Relaxed surfaces of YRh2Sn (I4/mmm)

Miller indices refer to the conventional cell with roughly a = 4.5 Å, c = 7.2 Å. A slab's termination, or an adsorbate's site, needn't be the most stable one. Unless it was free, the lattice is the bulk crystal's, which may come from another functional.

A (112) slab (14 Rh, 7 Sn and 7 Y atoms), relaxed in r2SCAN:
28
Lattice="4.7728 0 0 0 6.3617 0 0 0 29.5289" pbc="T T F"
Y 2.451 3.181 7.521
Sn 2.436 0 7.643
Rh 0.042 1.465 7.873
Rh 0.042 4.897 7.873
Rh 2.466 1.625 9.97
Sn 0.112 3.181 9.961
Rh 2.466 4.737 9.97
Y 0.114 0 10.106
Sn 2.651 0 12.394
Rh 0.244 1.612 12.419
Y 2.653 3.181 12.369
Rh 0.244 4.75 12.419
Y 0.533 0 14.764
Rh 2.919 1.593 14.764
Sn 0.533 3.181 14.764
Rh 2.919 4.769 14.764
Sn 3.187 0 17.135
Rh 0.822 1.612 17.11
Rh 0.822 4.75 17.11
Y 3.186 3.181 17.16
Y 0.952 0 19.423
Rh 3.373 1.625 19.559
Sn 0.954 3.181 19.568
Rh 3.373 4.737 19.559
Rh 1.024 1.465 21.656
Rh 1.024 4.897 21.656
Sn 3.403 0 21.886
Y 3.388 3.181 22.007

A (100) slab (14 Rh, 7 Sn and 7 Y atoms), relaxed in r2SCAN:
28
Lattice="4.4984 0 0 0 7.1167 0 0 0 28.7953" pbc="T T F"
Y 0 0 7.46
Sn 0 3.558 7.52
Rh 2.249 1.952 7.836
Rh 2.249 5.165 7.836
Sn 2.249 0 9.776
Rh 0 1.687 9.85
Y 2.249 3.558 9.943
Rh 0 5.429 9.85
Y 0 0 12.118
Sn 0 3.558 12.147
Rh 2.249 1.751 12.172
Rh 2.249 5.365 12.172
Sn 2.249 0 14.398
Rh 0 1.764 14.398
Y 2.249 3.558 14.398
Rh 0 5.353 14.398
Rh 2.249 1.751 16.623
Sn 0 3.558 16.649
Rh 2.249 5.365 16.623
Y 0 0 16.678
Rh 0 1.687 18.945
Y 2.249 3.558 18.853
Rh 0 5.429 18.945
Sn 2.249 0 19.019
Rh 2.249 1.952 20.959
Rh 2.249 5.165 20.959
Y 0 0 21.335
Sn 0 3.558 21.276

A (213) slab (28 Rh, 14 Sn and 14 Y atoms), relaxed in r2SCAN:
56
Lattice="9.5456 0 0 2.1199 9.8329 0 0 0 26.0402" pbc="T T F"
Y 2.601 9.774 7.807
Rh 2.689 1.569 8.393
Rh 7.675 1.556 8.392
Sn 9.937 3.05 8.447
Sn 5.182 2.915 8.455
Rh 2.762 4.437 8.967
Rh 7.493 4.423 8.987
Y 5.111 6.104 8.966
Y 9.885 6.144 9.01
Rh 2.673 7.735 9.649
Rh 7.434 7.721 9.771
Sn 5.087 9.193 9.87
Sn 9.735 9.203 9.899
Rh 5.236 0.895 10.337
Rh 0.461 0.898 10.379
Y 2.834 2.475 10.829
Y 7.627 2.473 10.828
Rh 5.186 4.089 11.056
Rh 9.962 4.097 11.091
Sn 2.78 5.589 11.408
Sn 7.556 5.598 11.424
Rh 5.082 7.094 11.696
Rh 9.9 7.121 11.737
Y 2.714 8.625 12.298
Y 7.471 8.623 12.3
Rh 2.93 0.311 12.596
Rh 7.75 0.311 12.603
Sn 5.302 1.929 12.969
Sn 0.537 1.957 13.071
Rh 2.908 3.575 13.444
Rh 7.634 3.575 13.437
Y 5.245 5.095 13.743
Y 10.033 5.096 13.74
Rh 2.876 6.625 14.344
Rh 7.604 6.598 14.304
Sn 5.179 8.13 14.632
Sn 9.949 8.121 14.617
Rh 7.542 9.622 14.949
Rh 2.772 9.63 14.984
Y 3.004 1.411 15.211
Y 7.757 1.413 15.213
Rh 5.377 2.988 15.661
Rh 10.148 2.991 15.703
Sn 7.769 4.516 16.142
Sn 2.871 4.526 16.17
Rh 10.071 5.998 16.27
Rh 5.285 5.984 16.392
Y 7.619 7.575 17.031
Y 2.847 7.615 17.074
Rh 5.196 9.282 17.074
Rh 10.011 9.296 17.053
Sn 5.448 0.836 17.593
Sn 0.657 0.971 17.585
Rh 3.15 2.317 17.648
Rh 7.71 2.33 17.648
Y 5.357 3.945 18.233
